Relaxed structures from a DFT study of these cases:
- Al on Si's site in NiSi (Pnma)
- Al on Ni's site in NiSi (Pnma)

They can include metastable forms and reference structures, such as a clean host or a free molecule. Learned potentials proposed many of the starting structures, and made any amorphous part.

A periodic cell (AlNi95Si96), relaxed in r2SCAN:
192
Lattice="-10.2237 10.0283 0 10.2237 10.0283 0 0 -10.0283 -11.1466" pbc="T T T"
Si 0.907 -5.851 -10.678
Si -4.197 -2.507 -10.684
Si 0.92 -2.507 -10.7
Si -9.312 0.831 -10.684
Si -4.198 0.83 -10.685
Si 0.907 0.837 -10.678
Si 6.036 0.85 -10.667
Si -4.188 4.165 -10.667
Si 0.912 4.184 -10.684
Si 6.026 4.184 -10.685
Si 0.905 7.521 -10.689
Si 6.047 -2.507 -10.569
Ni -2.593 -4.178 -10.095
Ni 2.492 -4.175 -10.065
Ni -7.711 -0.838 -10.096
Ni -2.593 -0.836 -10.095
Ni 2.492 -0.839 -10.065
Ni 7.628 -0.825 -10.094
Ni -7.709 2.501 -10.092
Ni -2.591 2.496 -10.091
Ni 2.515 2.514 -10.092
Ni 7.633 2.518 -10.091
Ni -2.596 5.84 -10.094
Ni 2.513 5.852 -10.096
Ni -0.04 -7.525 -9.412
Ni -0.034 -4.174 -9.413
Ni -5.151 -0.838 -9.413
Ni -0.034 -0.84 -9.413
Ni 5.065 -0.815 -9.368
Ni -5.152 2.493 -9.412
Ni -0.04 2.511 -9.412
Ni 5.071 2.521 -9.412
Ni -5.159 5.829 -9.368
Ni -0.047 5.852 -9.417
Ni 5.072 5.852 -9.413
Ni -0.047 9.191 -9.417
Si -1.638 -5.846 -8.823
Si -1.636 -2.507 -8.829
Si 3.461 -2.507 -8.798
Si -6.758 0.83 -8.824
Si -1.638 0.832 -8.823
Si 3.468 0.849 -8.815
Si 8.58 0.841 -8.822
Si -6.756 4.165 -8.815
Si -1.644 4.174 -8.822
Si 3.466 4.184 -8.824
Si -1.649 7.521 -8.824
Si 3.469 7.521 -8.826
Si 1.633 -4.179 -7.875
Si -3.467 -0.836 -7.9
Si 1.633 -0.835 -7.875
Si -8.582 2.504 -7.898
Si -3.471 2.504 -7.897
Si 1.642 2.51 -7.898
Si 6.753 2.511 -7.897
Si -3.465 5.846 -7.882
Si 1.638 5.852 -7.9
Si 6.757 5.851 -7.9
Si -3.465 9.196 -7.882
Si 1.638 9.19 -7.9
Ni 0.041 -5.859 -7.307
Ni 0.04 -2.507 -7.305
Ni -5.072 0.836 -7.316
Ni 0.041 0.845 -7.307
Ni 5.149 0.845 -7.297
Ni -5.074 4.169 -7.297
Ni 0.037 4.181 -7.311
Ni 5.152 4.178 -7.316
Ni -5.072 7.521 -7.298
Ni 0.036 7.521 -7.307
Ni 5.15 7.521 -7.306
Ni 0.037 10.862 -7.311
Ni -2.507 -2.507 -6.633
Ni 2.596 -2.507 -6.613
Ni -2.514 0.836 -6.63
Ni 2.594 0.84 -6.623
Ni -7.63 4.174 -6.623
Ni -2.518 4.174 -6.626
Ni 2.592 4.176 -6.632
Ni 7.709 4.178 -6.63
Ni -2.516 7.521 -6.624
Ni 2.593 7.521 -6.627
Ni -2.518 10.868 -6.626
Ni 2.592 10.866 -6.632
Si -0.901 -4.184 -6.046
Si -0.901 -0.831 -6.046
Si 4.199 -0.832 -6.034
Si -6.027 2.503 -6.037
Si -0.918 2.51 -6.04
Si 4.197 2.511 -6.037
Si -6.025 5.846 -6.034
Si -0.916 5.85 -6.037
Si 4.201 5.842 -6.045
Si -0.916 9.193 -6.037
Si 4.201 9.2 -6.045
Si -0.918 12.533 -6.04
Si 0.915 -2.507 -5.105
Si -4.202 0.841 -5.122
Si 0.916 0.839 -5.108
Si -4.201 4.179 -5.107
Si 0.9 4.172 -5.121
Si 6.022 4.173 -5.122
Si -4.198 7.521 -5.106
Si 0.914 7.521 -5.114
Si 6.039 7.521 -5.128
Si -4.201 10.864 -5.107
Si 0.9 10.87 -5.121
Si 0.916 14.203 -5.108
Ni -2.585 -0.824 -4.543
Ni 2.518 -0.833 -4.518
Ni -2.597 2.517 -4.522
Ni 2.518 2.512 -4.516
Ni -7.706 5.847 -4.518
Ni -2.596 5.849 -4.521
Ni 2.503 5.803 -4.545
Ni 7.639 5.838 -4.543
Ni -2.596 9.193 -4.521
Ni 2.503 9.24 -4.545
Ni -2.597 12.525 -4.522
Ni 2.518 12.531 -4.516
Ni -0.035 -0.836 -3.842
Ni -5.152 2.504 -3.839
Ni -0.037 2.515 -3.842
Ni 5.072 2.511 -3.839
Ni -5.152 5.853 -3.837
Ni -0.04 5.853 -3.841
Ni 5.085 5.866 -3.842
Ni -5.152 9.19 -3.837
Ni -0.04 9.189 -3.841
Ni 5.085 9.176 -3.842
Ni -0.037 12.528 -3.842
Ni -0.035 15.878 -3.842
Si 3.341 7.521 -3.378
Si 3.47 0.837 -3.251
Si -1.612 0.864 -3.268
Si -6.753 4.177 -3.251
Si -1.642 7.521 -3.251
Si 8.581 7.521 -3.27
Si -1.612 14.179 -3.268
Si -1.641 4.185 -3.249
Si 3.478 4.176 -3.24
Si -6.757 7.521 -3.249
Si -1.641 10.858 -3.249
Si 3.478 10.867 -3.24
Si 6.859 5.724 -2.384
Si 6.859 9.318 -2.384
Si -3.479 2.519 -2.325
Si 1.64 2.504 -2.323
Si 1.646 5.839 -2.324
Si -3.47 5.851 -2.323
Si -8.582 9.192 -2.321
Si -3.47 9.192 -2.323
Si 1.646 9.204 -2.324
Si -3.479 12.524 -2.325
Si 1.64 12.538 -2.323
Si 1.642 15.879 -2.321
Al 5.194 7.521 -1.819
Ni 0.046 0.834 -1.731
Ni -5.076 4.185 -1.733
Ni 0.041 4.185 -1.733
Ni 5.158 4.196 -1.726
Ni -5.073 7.521 -1.733
Ni 0.043 7.521 -1.735
Ni 5.158 10.846 -1.726
Ni -5.076 10.858 -1.733
Ni 0.041 10.857 -1.733
Ni 0.046 14.208 -1.731
Ni 0.026 17.55 -1.737
Ni -2.516 4.179 -1.052
Ni -7.632 7.521 -1.053
Ni -2.516 7.521 -1.055
Ni 2.637 7.521 -1.093
Ni 7.632 7.521 -1.103
Ni -7.627 10.865 -1.053
Ni -2.516 10.863 -1.052
Ni 2.596 14.205 -1.053
Ni 2.585 4.164 -1.044
Ni 2.585 10.879 -1.044
Ni 7.722 10.909 -1.039
Ni -2.502 14.162 -1.039
Si -0.899 2.516 -0.46
Si -6.028 5.854 -0.463
Si -0.915 5.853 -0.465
Si -6.028 9.189 -0.463
Si -0.915 9.19 -0.465
Si 9.296 9.188 -0.471
Si -6.022 12.536 -0.464
Si -0.899 12.526 -0.46
Si 4.201 12.535 -0.464
Si -0.928 15.882 -0.471
Si 4.174 5.768 -0.363
Si 4.174 9.274 -0.363

A periodic cell (AlNi96Si95), relaxed in r2SCAN:
192
Lattice="-10.2237 10.0283 0 10.2237 10.0283 0 0 -10.0283 -11.1466" pbc="T T T"
Si 0.911 -5.85 -10.68
Si -4.198 -2.507 -10.677
Si 0.921 -2.507 -10.687
Si 6.027 -2.507 -10.697
Si -9.31 0.834 -10.679
Si -4.195 0.835 -10.68
Si 0.911 0.836 -10.68
Si 6.023 0.84 -10.684
Si -4.2 4.175 -10.684
Si 0.914 4.181 -10.679
Si 6.029 4.179 -10.68
Si 0.909 7.521 -10.694
Ni -2.595 -4.175 -10.09
Ni 2.521 -4.178 -10.098
Ni -7.709 -0.838 -10.095
Ni -2.595 -0.839 -10.09
Ni 2.521 -0.836 -10.098
Ni 7.627 -0.837 -10.097
Ni -7.71 2.506 -10.09
Ni -2.594 2.507 -10.092
Ni 2.513 2.508 -10.09
Ni 7.629 2.507 -10.092
Ni -2.597 5.851 -10.097
Ni 2.515 5.853 -10.095
Ni -0.04 -7.522 -9.412
Ni -0.038 -4.176 -9.415
Ni -5.15 -0.833 -9.413
Ni -0.038 -0.838 -9.415
Ni 5.074 -0.838 -9.42
Ni -5.152 2.506 -9.41
Ni -0.04 2.508 -9.412
Ni 5.072 2.508 -9.41
Ni 5.074 5.847 -9.413
Ni -5.149 5.852 -9.42
Ni -0.041 5.855 -9.416
Ni -0.041 9.188 -9.416
Si -1.643 -5.846 -8.824
Si -1.637 -2.507 -8.823
Si 3.473 -2.507 -8.828
Si -6.756 0.834 -8.825
Si -1.643 0.832 -8.824
Si 3.472 0.835 -8.827
Si 8.583 0.834 -8.826
Si -6.752 4.179 -8.827
Si -1.641 4.181 -8.826
Si 3.467 4.18 -8.825
Si -1.644 7.521 -8.824
Si 3.468 7.521 -8.826
Si 1.645 -4.178 -7.901
Si -3.48 -0.851 -7.876
Si 1.645 -0.836 -7.901
Si -8.582 2.505 -7.895
Si -3.468 2.508 -7.898
Si 1.642 2.509 -7.895
Si 6.756 2.506 -7.898
Si -3.471 5.851 -7.9
Si 1.642 5.853 -7.897
Si 6.743 5.865 -7.876
Si -3.471 9.192 -7.9
Si 1.642 9.189 -7.897
Ni 0.042 -5.852 -7.311
Ni 0.052 -2.507 -7.308
Ni -5.073 0.845 -7.314
Ni 0.042 0.837 -7.311
Ni 5.151 0.835 -7.308
Ni -5.072 4.179 -7.308
Ni 0.039 4.183 -7.308
Ni 5.151 4.169 -7.314
Ni -5.073 7.521 -7.307
Ni 0.038 7.521 -7.306
Ni 5.135 7.521 -7.319
Ni 0.039 10.86 -7.308
Ni -2.481 -2.507 -6.643
Ni 2.597 -2.507 -6.629
Ni -2.512 0.838 -6.633
Ni 2.596 0.833 -6.63
Ni -7.628 4.181 -6.63
Ni -2.517 4.18 -6.629
Ni 2.596 4.182 -6.628
Ni 7.712 4.176 -6.633
Ni -2.518 7.521 -6.628
Ni 2.597 7.521 -6.626
Ni -2.517 10.863 -6.629
Ni 2.596 10.86 -6.628
Si -0.908 -4.179 -6.042
Si -0.908 -0.835 -6.042
Si 4.198 -0.835 -6.037
Si -6.029 2.509 -6.039
Si -0.911 2.51 -6.04
Si 4.195 2.505 -6.039
Si -6.025 5.849 -6.037
Si 4.203 5.843 -6.03
Si -0.915 5.851 -6.036
Si -0.915 9.191 -6.036
Si 4.203 9.199 -6.03
Si -0.911 12.533 -6.04
Si 0.92 -2.507 -5.107
Si -4.195 0.833 -5.126
Si 0.912 0.835 -5.114
Si -4.197 4.174 -5.109
Si 0.916 4.178 -5.112
Si 6.029 4.181 -5.126
Si -4.198 7.521 -5.11
Si 0.92 7.521 -5.108
Si -4.197 10.868 -5.109
Si 0.916 10.864 -5.112
Si 0.912 14.207 -5.114
Al 6.025 7.521 -5.016
Ni -2.562 -0.775 -4.515
Ni 2.519 -0.834 -4.52
Ni -2.593 2.508 -4.521
Ni 2.513 2.496 -4.522
Ni -7.705 5.848 -4.52
Ni -2.595 5.849 -4.519
Ni 2.51 5.84 -4.517
Ni 7.662 5.789 -4.515
Ni -2.595 9.194 -4.519
Ni 2.51 9.202 -4.517
Ni -2.593 12.535 -4.521
Ni 2.513 12.546 -4.522
Ni -0.032 -0.834 -3.843
Ni -5.149 2.499 -3.842
Ni -0.037 2.511 -3.841
Ni 5.074 2.516 -3.842
Ni 5.03 5.746 -3.804
Ni -5.15 5.848 -3.841
Ni -0.039 5.85 -3.84
Ni -5.15 9.194 -3.841
Ni -0.039 9.193 -3.84
Ni 5.03 9.297 -3.804
Ni -0.037 12.532 -3.841
Ni -0.032 15.876 -3.843
Si -1.641 7.521 -3.25
Si 3.499 7.521 -3.282
Si 8.563 7.521 -3.294
Si 3.473 0.835 -3.248
Si -1.629 0.853 -3.235
Si -6.75 4.179 -3.248
Si -1.64 4.179 -3.249
Si 3.442 4.151 -3.232
Si -6.751 7.521 -3.25
Si -1.64 10.864 -3.249
Si 3.442 10.892 -3.232
Si -1.629 14.189 -3.235
Si -3.467 2.508 -2.321
Si 1.638 2.502 -2.318
Si -3.471 5.85 -2.323
Si 6.747 5.837 -2.346
Si 1.643 5.853 -2.323
Si -8.584 9.188 -2.323
Si -3.471 9.193 -2.323
Si 1.643 9.189 -2.323
Si 6.747 9.205 -2.346
Si -3.467 12.535 -2.321
Si 1.638 12.541 -2.318
Si 1.64 15.883 -2.323
Ni 5.155 7.521 -1.754
Ni 0.044 0.836 -1.727
Ni -5.072 4.176 -1.732
Ni 0.038 4.18 -1.731
Ni 5.146 4.157 -1.72
Ni -5.071 7.521 -1.731
Ni 0.04 7.521 -1.734
Ni -5.072 10.866 -1.732
Ni 0.038 10.863 -1.731
Ni 5.146 10.885 -1.72
Ni 0.044 14.206 -1.727
Ni 0.024 17.55 -1.747
Ni -2.517 4.181 -1.053
Ni -7.628 7.521 -1.054
Ni -2.519 7.521 -1.053
Ni 2.602 7.521 -1.063
Ni 7.699 7.521 -1.076
Ni -7.63 10.858 -1.051
Ni -2.517 10.861 -1.053
Ni 2.594 14.213 -1.051
Ni 2.59 4.176 -1.047
Ni 2.59 10.866 -1.047
Ni 7.708 10.863 -1.049
Ni -2.516 14.208 -1.049
Si -0.915 2.508 -0.461
Si -6.024 5.85 -0.461
Si 4.2 5.849 -0.475
Si -0.915 5.852 -0.462
Si -6.024 9.193 -0.461
Si -0.915 9.19 -0.462
Si 4.2 9.194 -0.475
Si 9.304 9.188 -0.469
Si -6.03 12.527 -0.454
Si -0.915 12.534 -0.461
Si 4.193 12.543 -0.454
Si -0.919 15.883 -0.469
